Relaxed structures: P2/c InNbO4(010) on P63mc GaN(10-10)

2 cells of InNbO4(010) on 3 of GaN(10-10), with [001] along [0001]; the film is strained by +1.0% and −1.9% in the plane and +0.7% along its normal. The learned potential PET-MAD placed the film on the substrate, for up to three pairs of terminations. DFT then relaxed up to 6 Å on each side of the interface, with the rest of the substrate held and the rest of the film rigid, and the same atoms of each slab alone.

The interface (42 Ga, 16 In, 42 N, 16 Nb and 64 O atoms), relaxed in r2SCAN+rVV10:
180
Lattice="0 5.1828 0 -9.5471 0 0 0 0 56" pbc="T T F"
N -6.364 3.224 7.494
N -3.182 3.224 7.494
N 0.001 3.224 7.494
Ga -6.366 5.015 7.757
Ga -3.183 5.015 7.757
Ga -0.001 5.015 7.757
Ga -7.954 2.605 8.298
Ga -4.772 2.605 8.298
Ga -1.59 2.605 8.298
N -7.957 0.658 8.372
N -4.774 0.658 8.372
N -1.592 0.658 8.372
N -7.955 3.223 10.218
N -4.773 3.223 10.218
N -1.59 3.223 10.218
Ga -7.957 5.163 10.272
Ga -4.774 5.163 10.272
Ga -1.592 5.163 10.272
N -6.367 0.646 11.136
N -3.184 0.646 11.136
N -0.002 0.646 11.136
Ga -9.546 2.606 11.126
Ga -6.364 2.606 11.126
Ga -3.181 2.606 11.126
Ga -6.365 0 12.975
Ga -3.182 0 12.975
Ga 0 0 12.975
N -6.365 3.23 12.975
N -3.182 3.23 12.975
N 0 3.23 12.975
N -7.956 0.639 13.893
N -4.774 0.639 13.893
N -1.591 0.639 13.893
Ga -7.956 2.591 13.893
Ga -4.774 2.591 13.893
Ga -1.591 2.591 13.893
Ga -7.956 0 15.731
Ga -4.774 0 15.731
Ga -1.591 0 15.731
N -7.956 3.23 15.731
N -4.774 3.23 15.731
N -1.591 3.23 15.731
N -6.365 0.639 16.649
N -3.182 0.639 16.649
N 0 0.639 16.649
Ga -6.365 2.591 16.649
Ga -3.182 2.591 16.649
Ga 0 2.591 16.649
Ga -6.365 0 18.487
Ga -3.182 0 18.487
Ga 0 0 18.487
N -6.365 3.23 18.487
N -3.182 3.23 18.487
N 0 3.23 18.487
N -7.956 0.639 19.405
N -4.774 0.639 19.405
N -1.591 0.639 19.405
Ga -7.956 2.591 19.405
Ga -4.774 2.591 19.405
Ga -1.591 2.591 19.405
Ga -7.989 0.008 21.229
N -7.982 3.241 21.238
N -4.751 3.222 21.227
Ga -4.745 5.17 21.226
Ga -1.587 0.008 21.276
N -1.586 3.233 21.252
N -6.365 0.645 22.047
Ga -6.367 2.582 22.077
N -3.186 0.613 22.201
N -9.541 0.66 22.216
Ga -3.169 2.565 22.161
Ga -0.01 2.616 22.199
Ga -6.383 5.169 23.838
N -6.343 3.233 23.887
N -3.183 3.179 24.003
Ga -9.486 0.075 24.108
N -0.004 3.3 24.064
Ga -3.215 5.125 24.078
Ga -4.801 2.45 24.747
Ga -7.903 2.63 24.826
N -4.873 0.527 24.87
N -7.821 0.725 24.925
N -1.619 0.672 24.93
Ga -1.583 2.619 24.998
O -7.494 3.581 26.509
O -5.073 2.463 26.64
O -2.486 3.58 26.612
In -6.257 0.33 26.703
O -0.293 2.197 26.736
In -1.44 0.307 27.025
Nb -8.584 2.895 27.89
Nb -3.8 3.043 27.868
O -7.507 1.258 28.212
O -2.788 1.345 28.227
O -4.84 4.711 28.171
O -0.064 4.581 28.269
O -4.821 2.079 29.444
O -7.518 3.899 29.432
O -2.749 3.994 29.429
O -0.052 1.965 29.493
Nb -3.825 0.427 29.843
Nb -8.546 0.347 29.866
In -6.188 2.976 30.748
In -1.42 2.981 30.727
O -2.575 1.182 31.047
O -5.035 4.792 31.037
O -7.325 1.157 31.056
O -0.241 4.76 31.066
O -5.044 2.197 32.449
O -0.27 2.197 32.449
O -7.325 3.756 32.451
O -2.551 3.756 32.451
In -6.184 0.385 32.787
In -1.41 0.385 32.787
Nb -8.572 2.976 33.63
Nb -3.799 2.976 33.63
O -7.531 1.358 34.073
O -2.757 1.358 34.073
O -4.84 4.596 34.078
O -0.067 4.596 34.078
O -4.839 2.005 35.25
O -0.066 2.005 35.25
O -7.532 3.948 35.252
O -2.759 3.948 35.252
Nb -8.573 0.385 35.695
Nb -3.799 0.385 35.695
In -6.185 2.977 36.539
In -1.412 2.977 36.539
O -7.324 1.164 36.873
O -2.551 1.164 36.873
O -5.042 4.787 36.877
O -0.268 4.787 36.877
O -5.044 2.197 38.275
O -0.27 2.197 38.275
O -7.325 3.756 38.276
O -2.551 3.756 38.276
In -6.184 0.385 38.613
In -1.41 0.385 38.613
Nb -8.572 2.976 39.455
Nb -3.799 2.976 39.455
O -7.531 1.358 39.898
O -2.757 1.358 39.898
O -4.84 4.596 39.903
O -0.067 4.596 39.903
O -4.839 2.005 41.075
O -0.066 2.005 41.075
O -7.532 3.948 41.077
O -2.759 3.948 41.077
Nb -8.573 0.385 41.52
Nb -3.799 0.385 41.52
In -6.185 2.977 42.364
In -1.412 2.977 42.364
O -7.324 1.164 42.699
O -2.551 1.164 42.699
O -5.042 4.787 42.703
O -0.268 4.787 42.703
O -5.031 2.183 44.07
O -0.258 2.183 44.07
O -7.336 3.768 44.073
O -2.563 3.768 44.073
In -6.185 0.385 44.447
In -1.411 0.385 44.447
Nb -8.572 2.976 45.235
Nb -3.799 2.976 45.235
O -7.525 1.385 45.719
O -2.751 1.385 45.719
O -4.844 4.572 45.722
O -0.07 4.572 45.722
O -4.853 1.946 46.861
O -0.079 1.946 46.861
O -7.521 4.008 46.864
O -2.748 4.008 46.864
Nb -8.579 0.382 47.424
Nb -3.806 0.382 47.424
In -6.189 2.972 47.985
In -1.416 2.972 47.985
O -7.437 1.377 48.524
O -2.663 1.377 48.524
O -4.946 4.571 48.525
O -0.172 4.571 48.525

The strained slab of P2/c InNbO4(010) alone (16 In, 16 Nb and 64 O atoms), relaxed in r2SCAN+rVV10:
96
Lattice="0 5.1828 0 -9.5471 0 0 0 0 35.84" pbc="T T F"
O -4.937 1.995 6.97
O -0.163 1.995 6.97
O -7.429 3.969 6.97
O -2.655 3.97 6.969
In -6.183 0.39 7.494
In -1.409 0.39 7.495
Nb -8.569 2.982 8.074
Nb -3.796 2.982 8.074
O -7.506 1.423 8.637
O -2.733 1.423 8.637
O -4.857 4.543 8.638
O -0.083 4.543 8.638
O -4.84 1.986 9.769
O -0.066 1.986 9.769
O -7.521 3.98 9.769
O -2.748 3.98 9.769
Nb -8.567 0.391 10.251
Nb -3.794 0.391 10.251
In -6.181 2.983 11.048
In -1.407 2.983 11.048
O -7.337 1.185 11.421
O -2.563 1.185 11.421
O -5.024 4.78 11.422
O -0.25 4.78 11.422
O -5.039 2.203 12.794
O -0.266 2.203 12.794
O -7.32 3.763 12.796
O -2.547 3.763 12.796
In -6.179 0.391 13.133
In -1.405 0.391 13.133
Nb -8.568 2.982 13.975
Nb -3.794 2.982 13.975
O -7.526 1.364 14.418
O -2.752 1.364 14.418
O -4.835 4.602 14.423
O -0.062 4.602 14.423
O -4.834 2.011 15.595
O -0.061 2.011 15.595
O -7.528 3.954 15.597
O -2.754 3.954 15.597
Nb -8.568 0.391 16.04
Nb -3.795 0.391 16.04
In -6.181 2.983 16.884
In -1.407 2.983 16.884
O -7.319 1.171 17.219
O -2.546 1.171 17.219
O -5.037 4.793 17.223
O -0.264 4.793 17.223
O -5.039 2.203 18.62
O -0.266 2.203 18.62
O -7.32 3.763 18.621
O -2.547 3.763 18.621
In -6.179 0.391 18.958
In -1.405 0.391 18.958
Nb -8.568 2.982 19.8
Nb -3.794 2.982 19.8
O -7.526 1.364 20.243
O -2.752 1.364 20.243
O -4.835 4.602 20.248
O -0.062 4.602 20.248
O -4.834 2.011 21.42
O -0.061 2.011 21.42
O -7.528 3.954 21.422
O -2.754 3.954 21.422
Nb -8.568 0.391 21.865
Nb -3.795 0.391 21.865
In -6.181 2.983 22.709
In -1.407 2.983 22.709
O -7.319 1.171 23.044
O -2.546 1.171 23.044
O -5.037 4.793 23.048
O -0.264 4.793 23.048
O -5.027 2.189 24.415
O -0.253 2.189 24.415
O -7.331 3.775 24.418
O -2.558 3.775 24.418
In -6.18 0.392 24.793
In -1.407 0.392 24.793
Nb -8.567 2.982 25.58
Nb -3.794 2.982 25.58
O -7.52 1.391 26.064
O -2.747 1.391 26.064
O -4.839 4.579 26.067
O -0.066 4.579 26.067
O -4.848 1.952 27.206
O -0.075 1.952 27.206
O -7.517 4.014 27.209
O -2.743 4.014 27.209
Nb -8.575 0.388 27.769
Nb -3.801 0.388 27.769
In -6.184 2.978 28.331
In -1.411 2.978 28.331
O -7.432 1.383 28.869
O -2.658 1.383 28.869
O -4.941 4.578 28.87
O -0.168 4.578 28.87
